Relaxed structures from a DFT study of the gas-phase silylation MoBr4 + Si2H6 → Mo(SiH3)Br3 + SiH3Br

They can include metastable forms and fragments. Learned potentials proposed many of the starting structures.

A free molecule (3 Br, 3 H, 1 Mo and 1 Si atoms, triplet), relaxed in ωB97X-D3(BJ):
8
pbc="F F F"
Mo 1.238 0.223 0.48
Br 2.304 -0.089 -1.603
Br 0.767 2.413 1.218
Br 1.165 -1.56 2.024
Si -1.023 -0.184 -0.396
H -1.101 -1.556 -0.964
H -2.017 -0.052 0.702
H -1.334 0.805 -1.461

A free molecule (3 Br, 3 H, 1 Mo and 1 Si atoms, singlet), relaxed in ωB97X-D3(BJ):
8
pbc="F F F"
Mo 0.037 1.185 -0.629
Br 1.465 0.44 -2.35
Br 0.973 2.346 1.194
Br -2.29 1.295 -0.995
Si -0.035 -0.982 0.519
H -0.631 -2.005 -0.381
H -0.861 -0.874 1.751
H 1.342 -1.404 0.891

The products' complex (4 Br, 6 H, 1 Mo and 2 Si atoms, triplet), relaxed in ωB97X-D3(BJ):
13
pbc="F F F"
Mo 0.043 0.747 0.397
Br -1.188 -0.615 1.896
Br 2.441 -0.925 0.725
Br 1.278 2.593 1.227
Br -0.001 0.228 -1.924
Si 1.701 -2.68 -0.46
H 0.241 -2.753 -0.266
H 2.388 -3.862 0.102
H 2.077 -2.455 -1.868
Si -1.931 2.199 0.093
H -1.622 3.3 -0.861
H -2.348 2.804 1.388
H -3.078 1.42 -0.45
